Relaxed surfaces of W3CaLi4O12 (P2/c)

Miller indices refer to the conventional cell with roughly a = 15.2 Å, b = 5.9 Å, c = 5.0 Å, beta = 104.2°. A slab's termination, or an adsorbate's site, needn't be the most stable one. Unless it was free, the lattice is the bulk crystal's, which may come from another functional.

A (30-1) slab (6 Ca, 24 Li, 72 O and 18 W atoms), relaxed in PBEsol:
120
Lattice="5.8567 0 0 0 18.5388 0 0 0 26.1555" pbc="T T F"
O 4.764 10.526 6.916
O 2.625 8.164 7.235
O 1.849 5.113 7.421
Li 1.022 6.949 7.382
O 0.103 2.462 7.472
Li 3.604 6.058 7.735
O 2.586 15.542 7.705
O 4.738 17.83 7.746
Li 0.508 0.461 7.822
O 5.282 7.94 7.828
W 3.996 9.172 7.816
Ca 4.46 12.544 7.924
O 2.541 10.997 7.969
Li 3.56 0.96 8.287
W 1.157 3.66 8.266
O 5.247 5.021 8.363
O 5.173 15.012 8.41
W 3.971 16.352 8.449
O 2.594 2.629 8.454
O 2.22 18.171 8.639
O 0.496 12.405 9.22
O 3.759 9.418 9.622
W 1.758 11.186 9.581
O 0.883 9.653 9.801
O 3.21 12.747 9.763
Ca 1.25 14.62 9.764
O 3.692 6.586 9.871
Li 2.256 7.951 9.923
Li 5.33 8.234 10.038
O 0.747 3.773 10.1
W 4.895 5.316 10.142
O 3.495 16.547 10.197
O 0.61 6.655 10.304
O 0.692 0.953 10.396
Li 5.165 2.33 10.434
W 1.82 18.149 10.434
Li 2.415 2.623 10.493
O 3.87 3.897 10.529
O 0.73 16.715 10.561
O 3.529 0.977 10.664
O 5.137 13.962 11.275
O 2.282 11.227 11.442
Li 3.587 9.615 11.643
W 3.925 12.686 11.58
O 4.978 11.259 11.693
O 2.425 14.215 11.791
O 2.101 8.184 11.873
Li 0.714 9.812 11.94
O 5.368 5.36 12.09
Ca 4.671 16.068 12.059
W 1.075 6.747 12.196
O 5.264 8.269 12.151
Li 0.718 3.763 12.294
O 2.444 18.083 12.269
O 5.021 2.379 12.43
O 2.222 5.42 12.427
Li 3.699 4.055 12.502
W 3.973 0.942 12.555
O 2.302 2.458 12.724
O 5.184 18.189 12.726
O 3.555 12.748 13.431
O 0.672 15.556 13.43
W 1.884 14.264 13.6
O 3.635 9.786 13.728
Li 2.157 11.151 13.654
O 0.836 12.827 13.726
Li 5.139 11.443 13.862
O 3.413 15.662 13.887
O 0.593 6.937 14.004
W 4.782 8.459 13.959
O 0.488 9.846 14.066
Ca 1.185 17.677 14.097
Li 5.143 5.394 14.215
O 3.756 7.022 14.282
O 3.432 0.991 14.365
O 0.878 3.947 14.463
Li 2.27 5.591 14.513
W 1.932 2.52 14.576
O 3.575 3.98 14.713
O 0.72 1.244 14.881
O 2.328 14.229 15.491
O 1.987 11.309 15.626
O 5.126 17.03 15.594
Li 3.442 12.583 15.663
Li 0.691 12.876 15.722
W 4.036 15.596 15.722
O 5.164 14.253 15.76
O 5.246 8.551 15.852
W 0.962 9.891 16.013
O 2.361 17.198 15.959
Li 0.527 6.972 16.118
O 5.11 11.433 16.055
Li 3.601 7.255 16.232
O 2.165 8.62 16.284
Ca 4.607 0.587 16.392
O 2.647 2.459 16.393
O 4.974 5.553 16.355
O 2.098 5.788 16.533
W 4.098 4.02 16.574
O 5.361 2.801 16.935
O 3.636 15.574 17.517
O 0.684 0.194 17.746
O 3.263 12.577 17.701
W 1.886 17.392 17.706
O 0.61 10.185 17.792
W 4.7 11.546 17.889
Li 2.297 14.247 17.869
Ca 1.396 2.662 18.231
O 3.316 4.209 18.186
W 1.86 6.034 18.339
O 0.575 7.266 18.328
Li 5.349 14.745 18.333
Li 2.253 9.148 18.42
O 1.119 15.915 18.41
O 3.271 18.203 18.451
O 4.008 10.093 18.734
O 5.754 12.744 18.684
Li 4.835 8.257 18.773
O 3.232 7.042 18.921
O 1.093 4.68 19.239

A (11-1) slab (6 Ca, 24 Li, 72 O and 18 W atoms), relaxed in PBEsol with the first 44 atoms held:
120
Lattice="7.7085 0 0 -0.7967 14.7651 0 0 0 26.7076" pbc="T T F"
O 4.203 11.024 11.31
O 6.294 13.677 11.347
O 0.617 1.088 11.56
O 2.709 3.741 11.597
Ca 5.545 7.391 11.592
Li 0.088 12.345 11.634
O 3.847 5.9 11.804
Li 4.239 2.406 11.898
O -0.216 8.783 12.204
O 1.625 11.093 12.401
O 3.289 13.61 12.477
Li 5.119 12.409 12.638
O 5.811 1.16 12.704
O 7.495 3.67 12.741
W 3.549 10.025 12.812
Li 1.577 2.471 12.916
W 7.685 0.103 13.079
O 1.513 5.982 13.102
O 6.747 11.283 13.135
O 4.826 8.847 13.218
W 0.308 10.058 13.336
O 0.455 13.665 13.349
O 3.198 1.34 13.359
W 3.345 4.947 13.372
O 6.536 6.158 13.49
W 4.474 0.137 13.629
O 4.614 3.722 13.572
O 2.14 9.023 13.606
Li 2.076 12.535 13.791
W 0.104 4.981 13.896
O 3.867 11.336 13.967
O 5.551 13.845 14.004
Li 6.243 2.596 14.069
O 0.364 1.396 14.231
O 2.028 3.912 14.307
O 3.869 6.223 14.504
Li -0.586 12.599 14.81
O -0.194 9.105 14.903
Li 3.565 2.66 15.074
Ca 5.817 7.614 15.116
O 0.945 11.264 15.111
O 3.036 13.917 15.148
O 5.067 1.328 15.36
O 7.158 3.981 15.397
O 7.139 9.508 7.384
O 2.581 14.273 7.729
O 7.196 5.586 8.045
Ca 1.064 7.254 7.977
Li 3.801 12.39 8.133
O 2.867 8.631 8.23
Li 0.266 2.18 8.403
O 4.887 10.766 8.613
O 6.635 13.354 8.651
O 3.115 3.482 8.89
Li 0.613 12.113 8.908
O 1.402 0.844 9.04
W 6.684 9.59 9.077
O 2.324 11.128 9.175
O 6.471 1.095 9.344
Li 4.85 2.257 9.264
O 4.875 5.753 9.341
W 3.478 9.776 9.424
W 2.464 14.447 9.475
W 6.661 4.91 9.616
O 2.175 5.964 9.615
O 0.181 8.354 9.634
O 0.076 3.488 9.682
O 5.218 8.646 9.764
O 3.829 13.344 9.832
W 6.9 14.651 9.815
O -0.508 11.055 9.972
W 3.434 4.75 10.076
Li 5.441 12.151 10.051
O 3.721 1.226 10.281
Li 1.972 2.315 10.273
O 1.105 13.447 10.276
O 5.315 3.67 10.443
O 7.244 6.007 10.867
O 2.96 8.94 11.043
Li 2.695 12.239 11.082
Li 6.873 2.522 11.243
Ca 1.419 7.359 11.363
Ca 2.235 7.646 15.344
Li 4.488 12.483 15.465
Li 0.958 2.766 15.625
O 0.693 6.065 15.664
O 4.118 8.998 15.841
O 6.047 11.335 16.265
O 2.548 1.558 16.431
Li 1.681 12.69 16.434
O -0.068 13.779 16.426
W 0.219 10.256 16.632
Li 5.921 2.854 16.656
O 4.161 3.95 16.736
W 4.461 0.354 16.893
O 7.533 1.661 16.876
O 6.144 6.359 16.944
O 3.577 11.518 17.026
O 3.472 6.652 17.073
O 1.478 9.041 17.093
W 4.701 10.095 17.092
W 1.189 0.559 17.232
W 0.175 5.229 17.283
O 6.487 9.252 17.367
Li 6.511 12.748 17.444
O 4.891 13.911 17.364
O 1.329 3.877 17.532
W 4.678 5.415 17.631
O 2.252 14.161 17.668
Li 3.04 2.892 17.799
O 0.539 11.523 17.818
O 4.727 1.652 18.056
O 6.474 4.239 18.095
Li 3.387 12.825 18.305
O 0.786 6.374 18.478
Li 7.56 2.615 18.574
Ca 2.589 7.751 18.731
O 4.165 9.419 18.662
O 1.072 0.732 18.979
O 4.223 5.498 19.323
